Relaxed structures: Fm-3m LaTe(100) on Fm-3m YH2(111)

5 cells of LaTe(100) on 9 of YH2(111), with [001] along [1-21]; the film is strained by +2.2% and −1.7% in the plane and +0.2% along its normal. The learned potential PET-MAD placed the film on the substrate, for up to three pairs of terminations. DFT then relaxed up to 6 Å on each side of the interface, with the rest of the substrate held and the rest of the film rigid, and the same atoms of each slab alone.

The interface (72 H, 20 La, 20 Te and 36 Y atoms), relaxed in r2SCAN+rVV10:
148
Lattice="0 6.3584 0 -16.5196 -3.1792 0 0 0 35.84" pbc="T T F"
H -12.856 -1.057 6.518
H -9.185 -1.057 6.518
H -5.514 -1.057 6.518
H -14.691 2.123 6.518
H -11.02 2.122 6.518
H -7.349 2.122 6.518
H -3.678 2.122 6.518
H -0.007 2.123 6.518
H -1.843 5.302 6.518
Y -14.693 -0.005 7.447
Y -11.022 -0.005 7.447
Y -7.351 -0.005 7.447
Y -3.68 -0.005 7.447
Y -12.857 3.175 7.447
Y -9.186 3.175 7.447
Y -5.515 3.175 7.447
Y -1.844 3.175 7.447
Y -0.009 6.354 7.447
H -14.698 -2.123 8.127
H -12.863 1.056 8.127
H -9.192 1.056 8.127
H -5.521 1.056 8.127
H -1.85 1.056 8.127
H -11.027 4.236 8.127
H -7.356 4.235 8.127
H -3.685 4.236 8.127
H -0.014 4.236 8.127
H -14.693 -0.002 9.641
H -11.022 -0.002 9.641
H -7.351 -0.002 9.641
H -3.68 -0.002 9.641
H -0.009 -0.002 9.641
H -12.857 3.178 9.641
H -9.186 3.178 9.641
H -5.515 3.178 9.641
H -1.844 3.178 9.641
Y -14.693 -2.123 10.414
Y -12.857 1.057 10.414
Y -9.186 1.057 10.414
Y -5.515 1.057 10.414
Y -1.844 1.057 10.414
Y -11.022 4.236 10.414
Y -7.351 4.236 10.414
Y -3.68 4.236 10.414
Y -0.009 4.236 10.414
H -12.857 -1.061 11.158
H -9.185 -1.061 11.158
H -5.514 -1.061 11.158
H -14.692 2.118 11.158
H -11.021 2.118 11.158
H -7.35 2.118 11.158
H -3.679 2.118 11.158
H -0.008 2.118 11.158
H -1.843 5.298 11.158
H -14.705 -2.117 12.64
H -5.526 1.057 12.65
H -1.829 1.063 12.641
H -11.008 4.235 12.65
H -12.863 1.049 12.675
H -9.166 1.058 12.65
H -7.369 4.236 12.651
H -3.671 4.228 12.676
H -0.008 4.219 12.654
Y -12.859 -1.093 13.352
Y -5.56 -1.065 13.356
Y -9.19 -1.048 13.411
Y -14.732 2.131 13.373
Y -10.974 2.114 13.357
Y -7.344 2.129 13.411
Y -3.675 2.086 13.353
Y -0.006 2.101 13.434
Y -1.802 5.31 13.374
H -3.688 -0.048 14.097
H -12.846 3.131 14.094
H -14.676 0.008 14.166
H -11.039 -0.003 14.18
H -7.353 0.007 14.183
H -9.181 3.187 14.183
H -5.494 3.176 14.179
H -1.857 3.187 14.166
H -0.007 6.353 14.201
H -12.873 -1.132 15.606
H -3.656 2.046 15.608
H -10.944 2.097 15.649
H -5.588 5.277 15.649
H -9.171 -1.027 15.709
H -14.788 2.119 15.691
H -0.006 2.13 15.729
H -7.361 2.152 15.709
H -1.743 5.3 15.692
H -12.854 1.013 15.866
H -3.677 4.193 15.862
Y -3.685 -0.038 16.25
Y -12.847 3.143 16.245
Y -14.647 -0.024 16.373
Y -11.069 -0.048 16.405
Y -7.31 0.032 16.394
Y -0.005 0.033 16.431
Y -5.462 3.132 16.403
Y -9.222 3.21 16.393
Y -1.883 3.156 16.372
H -5.435 1.032 16.727
H -11.098 4.211 16.73
H -14.432 -2.083 17.267
H -9.294 1.115 17.283
H -2.096 1.097 17.267
H -0.005 4.237 17.255
H -7.236 4.293 17.282
Te -13.166 1.261 19.038
Te -3.357 4.441 19.038
Te -9.929 -1.841 19.36
Te -6.59 1.335 19.362
Te 0 1.131 19.461
La -13.331 -1.884 19.564
La -3.187 1.298 19.568
La -9.835 1.339 19.666
La -0.002 4.321 19.656
La -6.686 4.516 19.664
La -13.226 1.248 22.476
La -3.291 4.425 22.478
La -9.89 -1.871 22.61
La -6.633 1.312 22.61
La -0.003 1.298 22.632
Te -13.199 -1.93 22.765
Te -3.326 1.247 22.767
Te -16.517 1.294 22.833
Te -9.944 1.305 22.826
Te -6.577 4.487 22.825
Te -9.912 -1.901 25.864
Te -13.216 1.278 25.864
Te -6.608 1.278 25.864
Te 0 1.278 25.864
Te -3.304 4.457 25.864
La -13.216 -1.901 26.019
La -9.912 1.278 26.019
La -3.304 1.278 26.019
La -6.609 4.457 26.019
La -0.001 4.457 26.019
La -9.916 -1.896 28.936
La -13.22 1.284 28.936
La -6.612 1.284 28.936
La -0.004 1.284 28.936
La -3.308 4.463 28.936
Te -13.217 -1.896 29.353
Te -9.913 1.283 29.353
Te -3.305 1.283 29.353
Te -6.609 4.462 29.353
Te -0.001 4.462 29.353

The strained slab of Fm-3m LaTe(100) alone (20 La and 20 Te atoms), relaxed in r2SCAN+rVV10:
40
Lattice="0 6.3584 0 -16.5196 -3.1792 0 0 0 24" pbc="T T F"
Te -13.216 1.222 6.929
Te -6.609 1.222 6.929
Te -0.001 1.222 6.929
Te -9.912 4.401 6.929
Te -3.304 4.401 6.929
La -13.216 -1.958 7.372
La -9.912 1.222 7.372
La -3.304 1.222 7.372
La -6.608 4.401 7.372
La -0.001 4.401 7.372
La -13.215 1.221 10.249
La -6.607 1.221 10.249
La 0.001 1.221 10.249
La -9.911 4.401 10.249
La -3.303 4.401 10.249
Te -13.215 -1.958 10.488
Te -9.911 1.221 10.488
Te -3.303 1.221 10.488
Te -6.607 4.4 10.488
Te 0.001 4.4 10.488
Te -13.216 1.223 13.54
Te -6.608 1.223 13.54
Te 0 1.223 13.54
Te -9.912 4.402 13.54
Te -3.304 4.402 13.54
La -13.217 -1.956 13.695
La -9.913 1.223 13.695
La -3.305 1.223 13.695
La -6.609 4.402 13.695
La -0.001 4.402 13.695
La -13.22 1.228 16.612
La -6.612 1.228 16.612
La -0.004 1.228 16.612
La -9.916 4.407 16.612
La -3.308 4.407 16.612
Te -13.217 -1.952 17.029
Te -9.913 1.228 17.029
Te -3.305 1.228 17.029
Te -6.609 4.407 17.029
Te -0.001 4.407 17.029
